Relaxed surfaces of ZrGeO4 (P-421m)

Miller indices refer to the conventional cell with roughly a = 4.7 Å, c = 6.2 Å. A slab's termination, or an adsorbate's site, needn't be the most stable one. Unless it was free, the lattice is the bulk crystal's, which may come from another functional.

A (101) slab (6 Ge, 24 O and 6 Zr atoms), relaxed in r2SCAN:
36
Lattice="4.6292 0 0 0 7.7235 0 0 0 25.4892" pbc="T T F"
O 0.779 6.694 7.463
O 4.116 1.863 7.597
Ge 0.007 0.324 8.198
O 1.579 3.76 8.346
Zr 2.019 5.596 8.686
O 3.157 7.395 8.931
Zr 4.563 2.986 9.225
O 0.98 1.058 9.517
O 3.794 4.88 9.679
O 1.346 6.313 10.41
Ge 2.352 0.282 10.547
O 3.192 1.973 10.524
O 0.774 3.764 11.165
Ge 4.568 5.421 11.4
O 3.721 7.133 11.505
O 1.554 0.877 12.103
Zr 2.303 2.844 12.196
O 3.183 4.714 12.466
O 0.868 5.971 13.023
Zr 4.618 0.117 13.293
O 3.869 2.085 13.386
O 1.406 3.552 13.984
Ge 2.253 5.264 14.089
O 3.088 6.921 14.324
Ge 0.037 2.68 14.942
O 0.877 0.989 14.965
O 3.661 4.372 15.079
O 1.479 5.805 15.81
O 3.294 1.903 15.972
Zr 2.248 7.699 16.264
O 0.842 3.289 16.558
Zr 4.333 5.089 16.803
O 3.894 6.925 17.144
Ge 2.322 2.638 17.292
O 1.801 1.098 17.892
O 3.093 3.991 18.026

A (110) slab (8 Ge, 32 O and 8 Zr atoms), relaxed in r2SCAN:
48
Lattice="6.1824 0 0 0 6.5466 0 0 0 27.4777" pbc="T T F"
O 0.926 4.91 7.519
O 3.7 4.91 7.469
Zr 5.363 4.91 8.465
Ge 2.362 4.91 8.645
O 2.456 0.403 8.74
O 2.456 2.87 8.74
O 5.244 0.453 8.771
O 5.244 2.821 8.771
Zr 0.794 1.637 9.003
Ge 3.834 1.637 9.118
O 0.955 4.91 9.954
O 3.814 4.91 10.104
O 0.877 1.637 10.941
O 3.823 1.637 10.917
Zr 0.82 4.91 11.927
Ge 3.803 4.91 11.933
O 2.403 3.565 12.049
O 2.403 6.255 12.049
Ge 2.373 1.637 12.18
O 5.266 3.694 12.185
O 5.266 6.126 12.185
Zr 5.362 1.637 12.453
O 0.968 1.637 13.388
O 3.672 1.637 13.517
O 3.672 4.91 13.96
O 0.968 4.91 14.09
Zr 5.362 4.91 15.024
O 5.266 0.421 15.292
O 5.266 2.852 15.292
Ge 2.373 4.91 15.298
O 2.403 0.292 15.429
O 2.403 2.982 15.429
Ge 3.803 1.637 15.544
Zr 0.82 1.637 15.551
O 0.877 4.91 16.537
O 3.823 4.91 16.561
O 3.814 1.637 17.374
O 0.955 1.637 17.524
Ge 3.834 4.91 18.36
Zr 0.794 4.91 18.475
O 2.456 3.677 18.738
O 5.244 3.726 18.707
O 2.456 6.143 18.738
O 5.244 6.094 18.707
Ge 2.362 1.637 18.832
Zr 5.363 1.637 19.013
O 0.926 1.637 19.958
O 3.7 1.637 20.009

A (302) slab (16 Ge, 64 O and 16 Zr atoms), relaxed in r2SCAN:
96
Lattice="4.6292 0 0 0 20.7297 0 0 0 26.4365" pbc="T T F"
O 4.142 2.44 7.403
O 1.013 4.945 7.469
O 2.611 8.364 7.622
O 0.813 20.295 7.76
Zr 2.143 6.432 8.031
Ge 0.031 1.017 8.253
Zr 0.006 3.826 8.799
O 4.127 15.576 8.782
O 3.358 10.771 8.941
O 3.199 0.493 9.097
O 0.948 12.806 9.051
O 3.497 5.587 9.199
Ge 2.678 9.181 9.152
O 1.588 17.562 9.158
Zr 2.046 19.415 9.163
O 1.044 1.995 9.375
O 1.024 7.173 9.358
Ge 0.099 14.177 9.612
O 3.212 3.019 10.228
Zr 2.274 11.829 10.239
Zr 4.578 16.95 10.187
O 1.403 9.85 10.292
O 3.799 18.889 10.303
O 3.615 8.257 10.356
O 3.279 13.622 10.489
Ge 2.387 1.371 10.584
O 0.798 4.838 10.576
Ge 4.578 6.508 10.64
O 1.361 20.442 10.721
O 1.059 15.137 10.777
O 3.242 16.15 11.647
O 3.748 0.698 11.689
Zr 2.373 4.168 11.737
O 3.234 6.065 11.804
Zr 0.081 9.31 11.833
O 3.752 11.214 11.764
O 0.814 18.066 11.94
Ge 4.595 19.731 11.884
O 1.573 2.24 11.994
O 0.93 7.425 11.989
O 1.363 12.801 11.988
Ge 2.351 14.454 11.959
O 3.876 3.644 13.073
O 3.177 8.564 13.077
Ge 4.614 12.159 13.138
O 3.723 13.831 13.075
Zr 2.356 17.316 13.09
O 3.221 19.209 13.068
Zr 0.041 1.709 13.347
Ge 2.299 6.866 13.298
O 1.408 5.195 13.362
O 0.863 10.461 13.359
O 1.562 15.381 13.363
O 0.906 20.545 13.368
O 3.677 6.225 14.449
O 3.245 11.6 14.447
O 3.888 16.785 14.442
O 3.129 0.959 14.496
Ge 0.036 4.571 14.478
Zr 2.396 9.715 14.604
O 0.919 12.96 14.633
Ge 2.28 20.023 14.553
O 1.437 7.811 14.673
Zr 0.058 14.857 14.7
O 1.433 18.327 14.748
O 0.928 2.875 14.79
O 3.374 3.888 15.659
O 3.676 19.312 15.716
Ge 2.264 12.517 15.797
O 0.964 5.403 15.947
O 3.113 14.187 15.86
Ge 0.072 17.654 15.852
O 1.484 0.136 16.133
O 3.717 9.175 16.145
O 1.3 10.768 16.081
Zr 2.263 2.075 16.249
Zr 4.589 7.196 16.198
O 0.897 16.006 16.208
Ge 2.414 4.848 16.824
O 3.339 11.852 17.078
O 3.359 17.03 17.062
O 1.182 13.438 17.238
O 3.903 1.463 17.278
Ge 0.363 9.844 17.284
O 0.884 18.532 17.34
Zr 4.361 20.34 17.273
O 3.263 6.219 17.386
O 1.043 8.254 17.495
Zr 2.32 15.199 17.637
O 1.813 3.449 17.655
Ge 2.345 18.008 18.183
Zr 4.458 12.593 18.406
O 3.127 19.459 18.677
O 0.297 10.662 18.815
O 3.327 14.08 18.967
O 1.827 16.585 19.033

A (201) slab (10 Ge, 40 O and 10 Zr atoms), relaxed in r2SCAN:
60
Lattice="4.6292 0 0 0 13.203 0 0 0 25.9012" pbc="T T F"
O 2.626 1.223 7.511
O 1.006 11.041 7.716
O 4.143 8.542 7.911
Zr 2.161 12.55 8.13
O 0.974 5.809 8.437
O 3.372 3.762 8.559
Ge 2.693 2.203 8.941
Ge 0.111 7.218 8.868
Zr 0.016 10.043 9.16
O 1.023 0.228 9.355
O 3.489 11.82 9.411
Zr 2.28 4.945 9.735
O 3.309 6.745 9.804
O 1.119 8.314 9.872
O 1.412 2.989 9.998
O 3.619 1.411 10.242
O 3.263 9.35 10.675
Ge 4.604 12.9 10.716
O 0.821 11.237 10.826
Ge 2.381 7.729 11.185
O 3.761 4.494 11.322
O 1.37 6.111 11.355
Zr 0.087 2.609 11.593
O 0.955 0.757 11.947
O 3.263 12.586 11.926
Zr 2.436 10.676 11.995
O 3.743 7.232 12.365
O 1.572 8.806 12.464
Ge 4.625 5.582 12.587
O 3.205 1.983 12.928
O 0.891 3.916 12.973
Ge 2.311 0.318 13.315
O 3.887 10.297 13.437
O 1.428 11.87 13.536
Zr 0.121 8.426 13.906
O 3.27 5.143 13.955
O 0.948 6.517 13.975
Zr 2.402 3.291 14.308
O 3.684 12.991 14.546
O 1.446 1.405 14.58
Ge 0.066 11.373 14.716
O 3.136 7.865 15.076
Ge 2.289 6.202 15.185
O 0.948 9.753 15.226
O 1.305 4.488 15.66
O 3.727 2.91 15.904
O 3.434 10.788 16.029
O 0.994 12.358 16.097
Zr 4.594 0.954 16.167
O 3.337 5.671 16.546
O 1.174 7.283 16.49
Zr 2.331 9.059 16.741
Ge 0.378 3.697 16.96
Ge 2.426 11.884 17.033
O 1.058 2.137 17.342
O 3.288 0.09 17.464
Zr 4.475 6.552 17.771
O 1.829 10.56 17.99
O 3.32 8.061 18.186
O 0.311 4.676 18.39
